Relaxed structures: NaSbO3/AgTa0.25Nb0.75O3 on NaSbO3(001)

Each layer is strained to the substrate's lattice, and an alloy is one ordered cell. In a superlattice, the layers' middles were held while the interfaces relaxed.

Bulk AgTa0.25Nb0.75O3, strained in its (001) plane, started from a⁻a⁻c⁺ tilts (AgTa0.25Nb0.75O3), relaxed in r2SCAN:
{"group": "P-1", "cell": {"a": 5.426, "b": 5.426, "c": 7.988, "alpha": 90.01, "beta": 90.02, "gamma": 90.0}, "sites": [["Ag", "2i", 0.0095, 0.5006, 0.7497], ["Ag", "2i", 0.4911, 0.0011, 0.2503], ["Nb", "1b", 0, 0, 0.5], ["Nb", "1e", 0.5, 0.5, 0], ["Nb", "1h", 0.5, 0.5, 0.5], ["O", "2i", 0.0098, 0.0372, 0.2495], ["O", "2i", 0.196, 0.696, 0.4809], ["O", "2i", 0.1967, 0.6965, 0.0191], ["O", "2i", 0.3033, 0.1964, 0.9809], ["O", "2i", 0.3037, 0.1957, 0.5191], ["O", "2i", 0.4902, 0.5373, 0.7498], ["Ta", "1a", 0, 0, 0]]}

Bulk AgTa0.25Nb0.75O3, strained in its (001) plane, started from a⁻a⁻c⁻ tilts (AgTa0.25Nb0.75O3), relaxed in r2SCAN:
{"group": "P-1", "cell": {"a": 5.426, "b": 5.426, "c": 7.993, "alpha": 90.02, "beta": 91.0, "gamma": 90.0}, "sites": [["Ag", "2i", 0, 0.5043, 0.7498], ["Ag", "2i", 0.5, 0.0047, 0.2503], ["Nb", "1b", 0, 0, 0.5], ["Nb", "1e", 0.5, 0.5, 0], ["Nb", "1h", 0.5, 0.5, 0.5], ["O", "2i", 0.0001, 0.962, 0.7505], ["O", "2i", 0.1965, 0.6971, 0.4808], ["O", "2i", 0.1972, 0.3024, 0.981], ["O", "2i", 0.3028, 0.8025, 0.0193], ["O", "2i", 0.3032, 0.1969, 0.519], ["O", "2i", 0.4996, 0.5382, 0.7498], ["Ta", "1a", 0, 0, 0]]}

A superlattice of the two layers (11 Ag, 13 Na, 8 Nb, 72 O, 13 Sb and 3 Ta atoms), relaxed in r2SCAN:
120
Lattice="5.426 0 0 0 5.426 0 -0.0048 -0.0059 46.929" pbc="T T T"
Ta 0.001 0.008 0.025
Sb 2.71 2.717 0.022
O 3.794 1.09 0.245
O 4.331 3.797 0.245
O 0.271 0.062 2.008
Ag 5.393 2.614 2.007
O 2.411 2.789 1.991
Ag 2.729 5.343 2.013
O 3.81 1.108 3.821
O 4.335 3.817 3.821
Nb 2.68 2.629 3.996
Nb 0.029 5.34 3.995
O 1.052 1.662 4.187
O 1.666 4.377 4.185
Ag 2.746 0.031 5.997
O 2.922 2.656 5.982
Ag 5.387 2.74 5.997
O 5.213 5.368 6
O 1.064 1.643 7.835
O 1.645 4.357 7.835
Nb 2.711 2.711 7.988
Ta 5.424 5.424 7.988
O 3.777 1.065 8.14
O 4.358 3.778 8.14
O 0.2 0.051 9.981
Ag 0.004 2.662 9.987
O 2.508 2.764 9.986
Ag 2.708 5.372 9.986
O 3.774 1.06 11.829
O 4.361 3.775 11.829
Nb 2.71 2.71 11.981
Nb 5.423 5.423 11.981
O 1.059 1.645 12.133
O 1.647 4.359 12.134
Ag 2.713 0.048 13.976
O 2.912 2.656 13.977
Ag 5.417 2.758 13.976
O 5.221 5.369 13.982
O 1.064 1.64 15.801
O 1.638 4.352 15.815
Ta 5.42 0 15.979
Nb 2.707 2.713 15.969
O 3.778 1.071 16.133
O 4.347 3.784 16.141
O 0.223 0.069 17.966
Ag 0.03 2.66 17.964
O 2.469 2.757 17.974
Ag 2.674 5.392 17.971
O 4.372 3.756 19.724
O 3.754 1.032 19.795
Nb 5.376 0.077 19.968
Nb 2.726 2.808 19.954
O 1.13 1.552 20.182
O 1.622 4.312 20.181
Na 2.676 0.192 21.907
O 3.052 2.647 21.933
Ag 0.022 2.818 21.911
O 5.064 5.319 21.938
O 1.105 1.603 23.564
O 1.661 4.359 23.592
Sb 2.722 2.716 23.885
Sb 0.004 5.408 23.885
O 3.815 1.101 24.184
O 4.325 3.823 24.256
O 0.46 0.127 25.808
Na 5.394 2.5 25.815
O 2.248 2.817 25.806
Na 2.745 5.229 25.795
O 3.81 1.102 27.385
O 4.325 3.814 27.388
Sb 2.712 2.707 27.728
Sb 5.423 5.42 27.728
O 1.098 1.598 28.07
O 1.611 4.311 28.065
Na 2.672 0.197 29.646
O 3.182 2.583 29.648
Na 0.034 2.91 29.647
O 4.95 5.295 29.648
O 1.097 1.597 31.224
O 1.607 4.31 31.224
Sb 2.708 2.707 31.567
Sb 5.421 5.42 31.567
O 3.81 1.104 31.91
O 4.32 3.817 31.91
O 0.468 0.119 33.487
Na 5.383 2.504 33.487
O 2.236 2.832 33.487
Na 2.746 5.217 33.487
O 3.81 1.104 35.064
O 4.32 3.817 35.064
Sb 2.708 2.707 35.407
Sb 5.421 5.42 35.407
O 1.097 1.597 35.751
O 1.607 4.31 35.751
Na 2.67 0.197 37.328
O 3.181 2.582 37.328
Na 0.033 2.91 37.328
O 4.949 5.295 37.328
O 1.096 1.597 38.905
O 1.607 4.31 38.904
Sb 2.708 2.707 39.248
Sb 5.42 5.42 39.246
O 3.809 1.104 39.592
O 4.32 3.817 39.592
O 0.465 0.116 41.167
Na 5.383 2.506 41.172
O 2.238 2.833 41.168
Na 2.744 5.217 41.17
O 3.802 1.096 42.757
O 4.323 3.809 42.763
Sb 2.704 2.704 43.091
Sb -0.004 5.418 43.085
O 1.087 1.605 43.422
O 1.611 4.315 43.431
Na 2.696 0.168 45.026
O 3.146 2.592 45.014
Na 0.02 2.886 45.025
O 5.035 5.338 45.014
O 1.124 1.572 46.665
O 1.58 4.282 46.662
